Relaxed structures from a DFT study of Cr on Mo's site beside a vacancy of S in free-standing monolayer 2H-MoS2

They can include metastable forms and reference structures, such as a clean host or a free molecule. Learned potentials proposed many of the starting structures, and made any amorphous part.

A slab (CrMo35S71, charge +1, net moment 5 μB), relaxed in r2SCAN+rVV10:
107
Lattice="19.0338 0 0 -9.5169 16.4837 0 0 0 19" pbc="T T F"
S 3.197 1.826 7.935
S 15.836 1.826 7.937
S -1.609 4.623 7.947
S 1.607 4.622 7.947
S -7.86 15.513 7.882
S 7.858 15.512 7.883
S 6.357 1.843 7.976
S 9.517 1.837 7.99
S 12.676 1.843 7.977
S 4.767 4.592 7.989
S 7.933 4.586 7.998
S 11.1 4.586 7.999
S 14.266 4.591 7.991
S -3.18 7.337 8
S -0.001 7.34 7.997
S 3.179 7.336 7.999
S 6.347 7.328 8.002
S 9.516 7.325 8.002
S 12.686 7.328 8.002
S -4.755 10.065 7.997
S -1.586 10.073 7.999
S 1.585 10.073 7.999
S 4.754 10.065 7.997
S 7.927 10.06 7.994
S 11.106 10.06 7.994
S -6.328 12.789 7.971
S -3.162 12.808 7.987
S -0.001 12.815 7.993
S 3.16 12.809 7.987
S 6.325 12.788 7.971
S 9.516 12.787 7.954
S -4.715 15.548 7.956
S 4.714 15.548 7.958
S -1.576 15.566 7.985
S 1.575 15.566 7.985
S -0.001 1.731 8.16
Cr 9.516 16.212 9.306
Mo 6.35 0.007 9.529
Mo 9.516 0.004 9.545
Mo 12.682 0.007 9.531
Mo 4.758 2.747 9.527
Mo 7.932 2.749 9.547
Mo 11.101 2.749 9.548
Mo 14.275 2.747 9.528
Mo -1.615 2.829 9.458
Mo 1.615 2.827 9.456
Mo 0 5.489 9.534
Mo 6.34 10.981 9.548
Mo 9.516 10.986 9.541
Mo 12.691 10.982 9.548
Mo -4.754 13.731 9.529
Mo -1.585 13.736 9.546
Mo 1.583 13.736 9.547
Mo 4.752 13.731 9.53
Mo 7.928 13.725 9.495
Mo 11.104 13.726 9.495
Mo -6.311 16.469 9.478
Mo 6.31 16.468 9.48
Mo -3.175 5.501 9.551
Mo 3.174 5.5 9.55
Mo 6.345 5.497 9.555
Mo 9.516 5.496 9.558
Mo 12.688 5.497 9.556
Mo -1.589 8.244 9.556
Mo 1.588 8.244 9.555
Mo 4.76 8.242 9.559
Mo 7.932 8.24 9.559
Mo 11.101 8.24 9.559
Mo 14.272 8.242 9.56
Mo -3.173 10.988 9.554
Mo -0.001 10.989 9.555
Mo 3.171 10.988 9.554
S 3.113 1.832 11.037
S 15.921 1.833 11.039
S -7.971 15.642 10.971
S 7.97 15.639 10.973
S 6.335 1.832 11.092
S 9.516 1.832 11.105
S 12.697 1.832 11.093
S -1.567 4.557 11.093
S 1.566 4.556 11.092
S 4.755 4.569 11.098
S 7.929 4.576 11.111
S 11.103 4.576 11.112
S 14.278 4.569 11.099
S -3.173 7.325 11.114
S 0 7.318 11.102
S 3.172 7.325 11.113
S 6.346 7.325 11.117
S 9.516 7.325 11.118
S 12.686 7.326 11.117
S -4.761 10.077 11.114
S -1.588 10.075 11.113
S 1.586 10.074 11.113
S 4.759 10.076 11.114
S 7.932 10.078 11.107
S 11.1 10.078 11.108
S -6.358 12.834 11.082
S -3.177 12.826 11.102
S -0.001 12.825 11.107
S 3.175 12.825 11.102
S 6.356 12.833 11.083
S 9.516 12.841 11.071
S -4.761 15.572 11.069
S -1.59 15.573 11.098
S 1.588 15.573 11.098
S 4.759 15.571 11.07

A slab (CrMo35S71, charge +1, net moment 3 μB), relaxed in HSE06:
107
Lattice="18.902 0 0 -9.451 16.3696 0 0 0 19" pbc="T T F"
S 15.729 1.813 7.945
S -1.601 4.601 7.94
S -7.815 15.406 7.878
S 7.821 15.412 7.911
S 3.167 1.849 7.96
S 6.31 1.832 7.999
S 9.448 1.825 8.009
S 12.587 1.829 7.99
S 1.612 4.558 7.967
S 4.738 4.559 8.016
S 7.878 4.555 8.02
S 11.022 4.555 8.016
S 14.165 4.559 8.002
S -3.159 7.288 8.01
S 0.005 7.283 8.006
S 3.16 7.278 8.016
S 6.304 7.276 8.023
S 9.451 7.274 8.022
S 12.598 7.278 8.017
S -4.723 9.997 8.012
S -1.575 10.003 8.01
S 1.576 10.001 8.013
S 4.722 9.993 8.014
S 7.872 9.989 8.011
S 11.029 9.99 8.01
S -6.282 12.703 7.983
S -3.143 12.725 8.001
S -0.001 12.728 8.008
S 3.14 12.719 8.002
S 6.285 12.701 7.985
S 9.454 12.699 7.97
S 4.685 15.44 7.97
S -4.701 15.456 7.977
S -1.57 15.461 8.001
S 1.563 15.459 8.001
S -0.004 1.749 8.14
Cr 9.502 16.144 9.328
Mo -1.597 2.828 9.442
Mo 3.147 0.01 9.484
Mo 6.301 0.007 9.541
Mo 12.597 0.007 9.536
Mo 4.73 2.732 9.548
Mo 14.177 2.728 9.529
Mo 1.594 2.778 9.489
Mo 0.003 5.437 9.529
Mo 9.452 10.91 9.548
Mo -4.726 13.641 9.535
Mo 4.721 13.636 9.536
Mo 7.875 13.63 9.502
Mo 11.03 13.629 9.5
Mo 6.275 16.349 9.486
Mo 9.448 0.003 9.554
Mo 7.876 2.732 9.561
Mo 11.027 2.73 9.556
Mo -3.149 5.461 9.55
Mo 3.15 5.459 9.565
Mo 6.304 5.46 9.572
Mo 9.452 5.458 9.571
Mo 12.602 5.46 9.563
Mo -4.728 8.185 9.565
Mo -1.577 8.183 9.557
Mo 1.579 8.181 9.56
Mo 4.727 8.182 9.57
Mo 7.878 8.184 9.571
Mo 11.026 8.183 9.568
Mo -6.299 10.909 9.554
Mo -3.15 10.912 9.558
Mo 0 10.911 9.56
Mo 3.15 10.91 9.561
Mo 6.298 10.906 9.556
Mo -1.576 13.643 9.553
Mo 1.574 13.64 9.553
S 15.823 1.827 11.029
S -7.922 15.525 10.992
S 7.919 15.533 10.966
S 3.098 1.823 11.052
S 6.295 1.815 11.101
S 9.453 1.818 11.107
S 12.615 1.819 11.092
S -1.55 4.526 11.087
S 1.552 4.521 11.088
S 4.726 4.541 11.108
S 7.878 4.545 11.118
S 11.031 4.544 11.113
S 14.183 4.536 11.095
S -3.148 7.272 11.108
S 0.001 7.255 11.091
S 3.148 7.274 11.116
S 6.303 7.278 11.122
S 9.453 7.276 11.121
S 12.602 7.275 11.117
S -4.726 10.009 11.11
S -1.575 10.001 11.108
S 1.574 10.001 11.109
S 4.726 10.007 11.113
S 7.879 10.012 11.109
S 11.025 10.011 11.107
S -6.312 12.748 11.081
S -3.158 12.74 11.098
S -0.001 12.735 11.103
S 3.154 12.736 11.1
S 6.314 12.745 11.083
S 9.457 12.753 11.069
S -4.75 15.475 11.063
S -1.583 15.464 11.098
S 1.579 15.465 11.096
S 4.729 15.464 11.068

A slab (CrMo35S71, charge +1, net moment 5 μB), relaxed in HSE06:
107
Lattice="18.902 0 0 -9.451 16.3696 0 0 0 19" pbc="T T F"
S 3.177 1.807 7.945
S 15.724 1.807 7.944
S -7.783 15.397 7.886
S 7.783 15.397 7.885
S 6.315 1.83 7.984
S 9.451 1.824 7.998
S 12.587 1.83 7.984
S -1.602 4.604 7.951
S 1.601 4.604 7.951
S 4.735 4.562 7.998
S 7.879 4.556 8.008
S 11.022 4.556 8.008
S 14.166 4.562 7.998
S -3.159 7.289 8.012
S 0 7.295 8.009
S 3.158 7.29 8.012
S 6.303 7.279 8.015
S 9.451 7.275 8.015
S 12.599 7.279 8.015
S -4.72 9.994 8.011
S -1.574 10.003 8.013
S 1.574 10.003 8.013
S 4.72 9.994 8.011
S 7.872 9.988 8.007
S 11.03 9.989 8.007
S -6.278 12.694 7.981
S -3.136 12.716 7.999
S 0 12.724 8.006
S 3.136 12.716 7.999
S 6.279 12.694 7.981
S 9.451 12.695 7.964
S -4.671 15.434 7.964
S 4.671 15.435 7.963
S -1.562 15.456 7.994
S 1.562 15.456 7.994
S 0 1.746 8.144
Cr 9.451 16.094 9.305
Mo 6.31 0.005 9.531
Mo 9.451 0.004 9.546
Mo 12.592 0.005 9.53
Mo 4.728 2.73 9.525
Mo 7.877 2.73 9.548
Mo 11.024 2.73 9.548
Mo 14.173 2.73 9.525
Mo -1.604 2.824 9.45
Mo 1.603 2.824 9.45
Mo 0 5.456 9.537
Mo 9.451 10.909 9.545
Mo -4.716 13.634 9.533
Mo 4.716 13.634 9.533
Mo 7.872 13.622 9.496
Mo 11.03 13.622 9.496
Mo -6.254 16.344 9.479
Mo 6.254 16.344 9.479
Mo -3.153 5.465 9.553
Mo 3.153 5.465 9.553
Mo 6.302 5.459 9.558
Mo 9.451 5.458 9.561
Mo 12.6 5.459 9.558
Mo -1.578 8.188 9.561
Mo 1.578 8.188 9.561
Mo 4.728 8.185 9.566
Mo 7.877 8.182 9.564
Mo 11.024 8.182 9.564
Mo 14.174 8.185 9.566
Mo -6.296 10.904 9.553
Mo -3.149 10.91 9.56
Mo 0 10.913 9.562
Mo 3.149 10.91 9.56
Mo 6.296 10.903 9.553
Mo -1.572 13.64 9.551
Mo 1.572 13.64 9.55
S 3.095 1.82 11.025
S 15.807 1.82 11.025
S -7.896 15.525 10.968
S 7.895 15.525 10.968
S 6.292 1.82 11.084
S 9.451 1.82 11.098
S 12.61 1.821 11.084
S -1.558 4.532 11.088
S 1.558 4.532 11.088
S 4.723 4.536 11.092
S 7.875 4.543 11.105
S 11.027 4.543 11.105
S 14.178 4.536 11.092
S -3.152 7.274 11.111
S 0 7.268 11.099
S 3.152 7.274 11.111
S 6.303 7.273 11.114
S 9.451 7.273 11.115
S 12.599 7.273 11.114
S -4.727 10.006 11.112
S -1.575 10.004 11.112
S 1.576 10.004 11.112
S 4.726 10.006 11.112
S 7.878 10.008 11.104
S 11.024 10.008 11.104
S -6.31 12.742 11.078
S -3.152 12.736 11.099
S 0 12.736 11.104
S 3.152 12.736 11.098
S 6.31 12.742 11.078
S 9.451 12.752 11.065
S -4.718 15.461 11.066
S -1.576 15.466 11.092
S 1.577 15.466 11.092
S 4.718 15.461 11.065

A slab (CrMo35S71, charge +1, net moment 1 μB), relaxed in HSE06:
107
Lattice="18.902 0 0 -9.451 16.3696 0 0 0 19" pbc="T T F"
S 3.171 1.841 7.946
S 15.731 1.839 7.946
S -7.827 15.408 7.89
S 7.827 15.407 7.89
S 6.311 1.832 7.988
S 9.451 1.827 7.999
S 12.592 1.833 7.987
S -1.613 4.564 7.963
S 1.614 4.563 7.963
S 4.738 4.561 8.005
S 7.88 4.557 8.009
S 11.023 4.557 8.008
S 14.164 4.561 8.005
S -3.159 7.279 8.006
S 0 7.268 8.003
S 3.159 7.279 8.006
S 6.305 7.278 8.011
S 9.451 7.276 8.012
S 12.598 7.278 8.011
S -4.723 9.994 8.002
S -1.574 9.996 8.001
S 1.575 9.996 8.002
S 4.723 9.994 8.002
S 7.874 9.993 8
S 11.028 9.993 8
S -6.282 12.703 7.972
S -3.142 12.721 7.989
S 0 12.725 7.995
S 3.142 12.721 7.989
S 6.283 12.703 7.972
S 9.452 12.705 7.965
S -4.702 15.453 7.968
S -1.568 15.46 7.988
S 1.568 15.46 7.988
S 4.701 15.453 7.967
S 0 1.754 8.179
Cr 9.452 16.147 9.332
Mo 3.151 0.006 9.478
Mo 6.303 0.007 9.528
Mo 9.451 0.002 9.541
Mo 12.599 0.007 9.528
Mo 15.749 0.005 9.477
Mo 4.73 2.731 9.538
Mo 7.877 2.732 9.549
Mo 11.026 2.732 9.549
Mo 14.173 2.731 9.536
Mo 1.612 2.785 9.484
Mo 17.291 2.786 9.483
Mo 0 5.427 9.533
Mo -6.298 10.91 9.544
Mo -3.149 10.91 9.547
Mo 0 10.908 9.548
Mo 3.149 10.91 9.548
Mo 6.299 10.909 9.544
Mo 9.451 10.912 9.539
Mo -7.865 13.631 9.494
Mo -4.724 13.638 9.524
Mo -1.575 13.641 9.539
Mo 1.576 13.641 9.539
Mo 4.725 13.638 9.524
Mo 7.866 13.631 9.494
Mo -3.154 5.462 9.557
Mo 3.155 5.462 9.557
Mo 6.305 5.461 9.56
Mo 9.451 5.46 9.561
Mo 12.597 5.461 9.56
Mo -4.727 8.185 9.558
Mo -1.577 8.177 9.551
Mo 1.578 8.177 9.551
Mo 4.728 8.185 9.559
Mo 7.877 8.186 9.559
Mo 11.026 8.187 9.559
S 3.108 1.818 11.047
S 15.796 1.818 11.046
S -7.92 15.52 10.977
S 7.919 15.521 10.976
S 6.297 1.815 11.088
S 9.451 1.817 11.095
S 12.605 1.816 11.088
S -1.563 4.523 11.086
S 1.564 4.523 11.086
S 4.73 4.542 11.099
S 7.878 4.545 11.107
S 11.025 4.545 11.107
S 14.173 4.542 11.098
S -3.151 7.278 11.106
S 0 7.251 11.088
S 3.151 7.278 11.107
S 6.303 7.28 11.11
S 9.451 7.279 11.11
S 12.599 7.28 11.11
S -4.726 10.01 11.1
S -1.574 10 11.097
S 1.574 10 11.097
S 4.726 10.01 11.101
S 7.878 10.014 11.098
S 11.024 10.014 11.098
S -6.309 12.746 11.073
S -3.155 12.738 11.086
S 0 12.734 11.089
S 3.156 12.738 11.086
S 6.309 12.745 11.074
S 9.451 12.757 11.058
S -4.744 15.471 11.052
S -1.58 15.462 11.085
S 1.581 15.463 11.084
S 4.743 15.471 11.052

A slab (CrMo35S71), relaxed in HSE06:
107
Lattice="18.902 0 0 -9.451 16.3696 0 0 0 19" pbc="T T F"
S 3.149 1.84 7.941
S 15.754 1.839 7.94
S -1.592 4.54 7.937
S 1.592 4.54 7.938
S -7.867 15.448 7.907
S 7.866 15.447 7.906
S 0 1.761 7.993
S 6.301 1.827 7.987
S 9.451 1.824 7.997
S 12.602 1.827 7.987
S 7.877 4.549 7.999
S 11.025 4.549 7.999
S 4.729 4.55 7.989
S 14.173 4.55 7.988
S -3.154 7.273 7.984
S 0 7.278 7.972
S 3.155 7.273 7.984
S 6.302 7.273 7.995
S 9.451 7.273 7.997
S 12.6 7.273 7.994
S -4.724 9.999 7.986
S -1.576 10.003 7.983
S 1.576 10.003 7.983
S 4.724 9.999 7.987
S 7.874 9.997 7.984
S 11.029 9.997 7.984
S -6.29 12.722 7.963
S -3.146 12.73 7.981
S 0 12.733 7.986
S 3.146 12.73 7.981
S 6.29 12.721 7.964
S 9.451 12.719 7.955
S -4.719 15.462 7.969
S -1.573 15.464 7.987
S 1.573 15.464 7.987
S 4.718 15.461 7.968
Cr 9.449 16.274 9.351
Mo 3.134 0.013 9.486
Mo 6.295 0.005 9.528
Mo 9.451 0.002 9.539
Mo 12.607 0.005 9.528
Mo 15.768 0.013 9.485
Mo -1.559 2.748 9.462
Mo 1.559 2.748 9.462
Mo 4.713 2.729 9.528
Mo 7.872 2.729 9.544
Mo 11.031 2.73 9.544
Mo 14.19 2.729 9.527
Mo -3.142 5.449 9.528
Mo 0 5.432 9.495
Mo 3.142 5.449 9.529
Mo 6.298 5.457 9.544
Mo 9.451 5.457 9.548
Mo 12.605 5.457 9.543
Mo -4.723 8.182 9.537
Mo -1.575 8.179 9.526
Mo 1.576 8.179 9.526
Mo 4.723 8.182 9.538
Mo 7.875 8.186 9.541
Mo 11.027 8.186 9.541
Mo -6.301 10.916 9.528
Mo -3.15 10.913 9.531
Mo 0 10.911 9.531
Mo 3.15 10.913 9.532
Mo 6.301 10.916 9.528
Mo 9.451 10.916 9.523
Mo -7.877 13.646 9.487
Mo -4.73 13.643 9.518
Mo -1.577 13.643 9.532
Mo 1.577 13.643 9.532
Mo 4.73 13.643 9.518
Mo 7.877 13.646 9.487
S 3.079 1.817 11.035
S 15.824 1.817 11.035
S 9.451 12.757 11.047
S -7.953 15.537 10.972
S 7.951 15.535 10.972
S 6.284 1.816 11.082
S 9.451 1.818 11.09
S 12.619 1.817 11.081
S -1.538 4.505 11.052
S 1.539 4.505 11.052
S 4.712 4.542 11.081
S 7.872 4.547 11.094
S 11.031 4.547 11.093
S 14.19 4.542 11.081
S 0 7.25 11.059
S -3.141 7.267 11.078
S 3.142 7.267 11.079
S 6.297 7.278 11.09
S 9.451 7.281 11.092
S 12.605 7.278 11.089
S -4.727 10.008 11.08
S -1.575 9.998 11.077
S 1.574 9.998 11.077
S 4.727 10.008 11.081
S 7.878 10.015 11.079
S 11.025 10.016 11.079
S -3.159 12.736 11.075
S 0 12.731 11.079
S 3.158 12.736 11.075
S -6.316 12.753 11.061
S 6.317 12.752 11.062
S -4.755 15.47 11.054
S -1.583 15.461 11.08
S 1.583 15.462 11.08
S 4.755 15.47 11.054

A slab (CrMo35S71, net moment 2 μB), relaxed in HSE06:
107
Lattice="18.902 0 0 -9.451 16.3696 0 0 0 19" pbc="T T F"
S 3.167 1.844 7.943
S 15.735 1.844 7.943
S -1.605 4.552 7.942
S 1.605 4.552 7.941
S -7.839 15.417 7.891
S 7.839 15.417 7.891
S 6.308 1.83 7.991
S 9.451 1.826 8.006
S 12.593 1.83 7.991
S 4.736 4.557 8.002
S 7.878 4.554 8.013
S 11.023 4.554 8.013
S 14.166 4.557 8.002
S -3.157 7.275 7.997
S 0 7.276 7.983
S 3.157 7.275 7.997
S 6.303 7.276 8.011
S 9.451 7.275 8.015
S 12.598 7.276 8.011
S -4.723 9.995 8
S -1.576 10.001 7.994
S 1.575 10.001 7.994
S 4.722 9.995 8
S 7.873 9.994 8
S 11.028 9.994 8
S -6.283 12.709 7.97
S -3.143 12.726 7.988
S 0 12.73 7.994
S 3.143 12.726 7.988
S 6.282 12.709 7.97
S 9.451 12.711 7.966
S -4.708 15.458 7.967
S -1.57 15.462 7.992
S 1.569 15.462 7.992
S 4.707 15.458 7.967
S 0 1.732 8.106
Cr 9.451 16.172 9.333
Mo 3.145 0.019 9.475
Mo 6.3 0.005 9.53
Mo 9.451 0.001 9.545
Mo 12.602 0.005 9.53
Mo 15.757 0.019 9.476
Mo 4.723 2.731 9.532
Mo 14.179 2.731 9.533
Mo -1.577 2.769 9.458
Mo 1.577 2.77 9.457
Mo 0 5.428 9.504
Mo -3.143 5.453 9.543
Mo 3.143 5.454 9.543
Mo -1.576 8.178 9.538
Mo 1.576 8.178 9.538
Mo -6.298 10.912 9.542
Mo -3.148 10.911 9.543
Mo 0 10.909 9.541
Mo 3.148 10.911 9.543
Mo 6.297 10.912 9.542
Mo 9.451 10.914 9.537
Mo -7.864 13.637 9.492
Mo -4.727 13.641 9.523
Mo -1.576 13.642 9.539
Mo 1.575 13.642 9.539
Mo 4.726 13.641 9.523
Mo 7.863 13.637 9.492
Mo 7.873 2.731 9.554
Mo 11.028 2.731 9.554
Mo 6.3 5.46 9.559
Mo 9.451 5.458 9.564
Mo 12.601 5.46 9.559
Mo -4.723 8.182 9.554
Mo 4.723 8.182 9.554
Mo 7.875 8.187 9.559
Mo 11.027 8.187 9.559
S 3.081 1.827 11.038
S 15.82 1.827 11.038
S -7.934 15.529 10.972
S 7.933 15.529 10.972
S 6.286 1.814 11.089
S 9.451 1.816 11.099
S 12.615 1.814 11.089
S -1.538 4.507 11.067
S 1.538 4.507 11.067
S 4.715 4.54 11.092
S 7.872 4.545 11.108
S 11.029 4.545 11.108
S 14.186 4.54 11.092
S 0 7.245 11.068
S -3.141 7.267 11.095
S 3.14 7.267 11.095
S 6.297 7.279 11.107
S 9.451 7.28 11.109
S 12.605 7.279 11.107
S -4.723 10.008 11.095
S -1.573 9.997 11.088
S 1.572 9.997 11.088
S 4.723 10.008 11.095
S 7.876 10.017 11.095
S 11.025 10.017 11.095
S -3.157 12.738 11.083
S 0 12.732 11.087
S 3.156 12.738 11.083
S -6.31 12.75 11.071
S 6.309 12.75 11.072
S 9.451 12.762 11.052
S -4.754 15.476 11.052
S -1.583 15.462 11.086
S 1.583 15.462 11.086
S 4.753 15.476 11.052

A slab (CrMo35S71, net moment 4 μB), relaxed in HSE06:
107
Lattice="18.902 0 0 -9.451 16.3696 0 0 0 19" pbc="T T F"
S 3.192 1.828 7.937
S 15.722 1.803 7.942
S -7.812 15.406 7.883
S 7.802 15.408 7.909
S 6.318 1.826 7.99
S 9.451 1.823 8.004
S 12.587 1.828 7.988
S -1.598 4.599 7.95
S 1.598 4.574 7.954
S 4.738 4.561 8.002
S 7.881 4.556 8.013
S 11.024 4.556 8.014
S 14.168 4.561 8.002
S -3.157 7.287 8.016
S 0.002 7.286 8.008
S 3.156 7.284 8.008
S 6.304 7.28 8.018
S 9.452 7.278 8.021
S 12.6 7.281 8.02
S -4.721 9.998 8.017
S -1.574 10.001 8.015
S 1.573 10.002 8.013
S 4.721 9.995 8.013
S 7.873 9.995 8.013
S 11.029 9.996 8.015
S -6.279 12.706 7.987
S -3.14 12.721 8.004
S -0.001 12.724 8.008
S 3.137 12.716 8.001
S 6.281 12.7 7.986
S 9.455 12.709 7.978
S -4.694 15.449 7.972
S 4.674 15.433 7.967
S -1.566 15.455 7.997
S 1.561 15.454 7.997
S -0.002 1.735 8.129
Cr 9.488 16.128 9.332
Mo -1.6 2.81 9.439
Mo 3.172 0.016 9.482
Mo 6.309 0.002 9.535
Mo 9.449 0.001 9.55
Mo 12.591 0.003 9.533
Mo 4.734 2.729 9.528
Mo 14.175 2.728 9.526
Mo 1.62 2.766 9.454
Mo 0.006 5.446 9.533
Mo 3.147 5.461 9.547
Mo -7.865 13.631 9.505
Mo -4.72 13.641 9.537
Mo 4.715 13.633 9.536
Mo 7.866 13.633 9.506
Mo 6.258 16.343 9.483
Mo 7.878 2.731 9.553
Mo 11.026 2.729 9.552
Mo -3.15 5.46 9.554
Mo 6.304 5.461 9.56
Mo 9.452 5.459 9.566
Mo 12.602 5.459 9.562
Mo -4.726 8.186 9.57
Mo -1.574 8.184 9.562
Mo 1.579 8.184 9.559
Mo 4.725 8.183 9.565
Mo 7.877 8.186 9.568
Mo 11.026 8.186 9.569
Mo -6.296 10.912 9.558
Mo -3.147 10.911 9.563
Mo 0 10.91 9.562
Mo 3.148 10.909 9.561
Mo 6.295 10.907 9.556
Mo 9.45 10.915 9.551
Mo -1.573 13.64 9.553
Mo 1.572 13.638 9.552
S 3.108 1.828 11.046
S 15.812 1.818 11.024
S -7.919 15.533 10.988
S 7.894 15.531 10.974
S 6.294 1.816 11.088
S 9.451 1.818 11.1
S 12.612 1.818 11.086
S -1.547 4.519 11.082
S 1.563 4.505 11.076
S 4.72 4.538 11.089
S 7.874 4.544 11.109
S 11.028 4.543 11.108
S 14.183 4.533 11.094
S -3.147 7.27 11.111
S 0.005 7.257 11.096
S 3.147 7.266 11.108
S 6.3 7.274 11.114
S 9.451 7.276 11.117
S 12.602 7.274 11.117
S -4.725 10.009 11.114
S -1.573 10.001 11.112
S 1.575 9.999 11.11
S 4.724 10.004 11.111
S 7.877 10.013 11.108
S 11.024 10.014 11.108
S -3.154 12.74 11.1
S 0 12.734 11.105
S 3.151 12.733 11.1
S 6.308 12.744 11.084
S -6.307 12.752 11.085
S 9.457 12.762 11.07
S -4.739 15.476 11.064
S -1.58 15.464 11.095
S 1.576 15.463 11.094
S 4.718 15.46 11.068

A slab (CrMo35S71, charge -1, net moment 1 μB), relaxed in r2SCAN+rVV10:
107
Lattice="19.0338 0 0 -9.5169 16.4837 0 0 0 19" pbc="T T F"
S 0.001 1.733 7.934
S 3.161 1.849 7.924
S 15.874 1.85 7.926
S -1.594 4.558 7.918
S 1.594 4.559 7.917
S 9.516 12.81 7.945
S -7.942 15.563 7.896
S 7.938 15.56 7.895
S 6.341 1.838 7.979
S 9.517 1.836 7.995
S 12.693 1.838 7.979
S 4.759 4.579 7.978
S 7.93 4.578 7.997
S 11.104 4.578 7.998
S 14.275 4.578 7.979
S -3.174 7.318 7.974
S 0 7.332 7.952
S 3.173 7.318 7.973
S 6.344 7.322 7.991
S 9.517 7.322 7.997
S 12.69 7.322 7.991
S -4.758 10.068 7.981
S -1.588 10.075 7.973
S 1.587 10.075 7.973
S 4.757 10.068 7.981
S 7.928 10.067 7.981
S 11.105 10.067 7.981
S -6.338 12.815 7.955
S -3.17 12.821 7.974
S -0.001 12.824 7.978
S 3.168 12.82 7.973
S 6.336 12.813 7.954
S -4.755 15.571 7.953
S -1.585 15.572 7.981
S 1.584 15.572 7.981
S 4.754 15.57 7.954
Cr 9.511 16.407 9.331
Mo -1.516 2.741 9.439
Mo 1.517 2.743 9.436
Mo 3.15 0.024 9.472
Mo 6.333 0.002 9.526
Mo 9.516 0 9.541
Mo 12.699 0.002 9.527
Mo 15.884 0.022 9.473
Mo 4.735 2.747 9.518
Mo 7.922 2.745 9.548
Mo 11.111 2.745 9.548
Mo 14.299 2.746 9.519
Mo -3.154 5.475 9.519
Mo 0 5.47 9.478
Mo 3.153 5.475 9.519
Mo 6.336 5.492 9.546
Mo 12.698 5.491 9.546
Mo -4.752 8.236 9.539
Mo -1.584 8.235 9.52
Mo 1.584 8.235 9.52
Mo 4.751 8.236 9.538
Mo 7.928 8.243 9.546
Mo 11.106 8.242 9.546
Mo -6.345 10.996 9.53
Mo -3.172 10.99 9.531
Mo -0.001 10.988 9.529
Mo 3.171 10.989 9.531
Mo 6.344 10.995 9.529
Mo 9.516 10.995 9.525
Mo -4.767 13.742 9.516
Mo -1.589 13.738 9.533
Mo 1.588 13.738 9.533
Mo 4.765 13.741 9.516
Mo -7.936 13.752 9.482
Mo 7.933 13.75 9.482
Mo 9.517 5.492 9.554
S -8.035 15.673 10.949
S 3.064 1.837 11.031
S 15.971 1.834 11.031
S -1.52 4.509 11.048
S 1.521 4.509 11.048
S 8.032 15.668 10.951
S 6.313 1.827 11.088
S 9.517 1.828 11.1
S 12.721 1.826 11.088
S 4.731 4.566 11.085
S 7.921 4.575 11.105
S 11.112 4.575 11.105
S 14.303 4.565 11.086
S -3.154 7.304 11.082
S 0 7.295 11.056
S 3.153 7.304 11.082
S 6.335 7.326 11.099
S 9.517 7.33 11.104
S 12.699 7.326 11.1
S -4.758 10.078 11.088
S -1.585 10.065 11.081
S 1.584 10.065 11.081
S 4.757 10.077 11.088
S 7.931 10.088 11.089
S 11.102 10.089 11.089
S -3.184 12.828 11.081
S -0.001 12.82 11.086
S 3.183 12.827 11.081
S -6.366 12.852 11.067
S 6.364 12.85 11.067
S 9.516 12.857 11.053
S -4.802 15.585 11.057
S -1.599 15.569 11.088
S 1.598 15.569 11.089
S 4.8 15.584 11.057

A slab (CrMo35S71, charge -1, net moment 3 μB), relaxed in r2SCAN+rVV10:
107
Lattice="19.0338 0 0 -9.5169 16.4837 0 0 0 19" pbc="T T F"
S 3.216 1.836 7.907
S 15.817 1.836 7.908
S -1.603 4.593 7.929
S 1.601 4.593 7.929
S -7.908 15.535 7.892
S 7.907 15.535 7.893
S 6.36 1.836 7.97
S 9.517 1.833 7.986
S 12.673 1.836 7.97
S 4.768 4.589 7.98
S 7.934 4.585 7.993
S 11.099 4.585 7.994
S 14.265 4.588 7.981
S -3.176 7.329 7.985
S -0.001 7.324 7.98
S 3.175 7.329 7.984
S 6.346 7.331 7.996
S 9.516 7.331 8.001
S 12.687 7.331 7.996
S -4.756 10.069 7.991
S -1.585 10.068 7.987
S 1.584 10.068 7.987
S 4.755 10.069 7.992
S 7.929 10.073 7.992
S 11.104 10.073 7.991
S -6.33 12.805 7.963
S -3.164 12.811 7.979
S 0 12.813 7.984
S 3.163 12.811 7.979
S 6.329 12.805 7.964
S 9.516 12.814 7.964
S -4.737 15.558 7.95
S -1.578 15.562 7.976
S 1.578 15.562 7.976
S 4.736 15.558 7.951
S -0.001 1.728 8.102
Cr 9.517 16.298 9.34
Mo 1.634 2.76 9.431
Mo 17.399 2.76 9.432
Mo 3.183 0.02 9.47
Mo 6.348 -0.001 9.52
Mo 12.684 -0.001 9.521
Mo 15.85 0.02 9.471
Mo 4.764 2.743 9.515
Mo 7.931 2.747 9.541
Mo 11.102 2.747 9.541
Mo 14.269 2.743 9.516
Mo -3.164 5.491 9.529
Mo 0 5.47 9.512
Mo 3.164 5.491 9.529
Mo 6.345 5.498 9.546
Mo 12.688 5.498 9.546
Mo -4.756 8.24 9.549
Mo -1.586 8.235 9.539
Mo 1.585 8.235 9.539
Mo 4.755 8.24 9.549
Mo -6.341 10.994 9.541
Mo -3.169 10.986 9.543
Mo 0 10.984 9.543
Mo 3.168 10.986 9.543
Mo 6.341 10.994 9.542
Mo 9.516 10.999 9.537
Mo -7.916 13.746 9.495
Mo -4.755 13.735 9.521
Mo -1.585 13.733 9.536
Mo 1.584 13.733 9.536
Mo 4.754 13.735 9.522
Mo 7.915 13.746 9.496
Mo 0 16.48 9.536
Mo 9.516 5.497 9.553
Mo 7.929 8.248 9.553
Mo 11.104 8.248 9.553
S 3.124 1.834 11.043
S 15.909 1.834 11.044
S -7.995 15.656 10.972
S 7.995 15.657 10.973
S 6.334 1.825 11.083
S 9.516 1.827 11.095
S 12.699 1.825 11.084
S -1.562 4.516 11.059
S 1.561 4.516 11.059
S 4.747 4.567 11.082
S 7.927 4.575 11.103
S 11.106 4.576 11.103
S 14.286 4.567 11.083
S -3.164 7.311 11.097
S 0 7.296 11.08
S 3.163 7.311 11.097
S 6.34 7.327 11.106
S 9.516 7.331 11.108
S 12.692 7.327 11.106
S -4.757 10.078 11.1
S -1.585 10.066 11.098
S 1.584 10.065 11.098
S 4.756 10.078 11.101
S 7.931 10.09 11.1
S 11.102 10.091 11.1
S -6.352 12.846 11.08
S -3.176 12.826 11.09
S -0.001 12.819 11.094
S 3.175 12.826 11.09
S 6.351 12.846 11.08
S 9.517 12.863 11.061
S -4.78 15.581 11.056
S -1.593 15.568 11.088
S 1.591 15.568 11.088
S 4.779 15.581 11.057
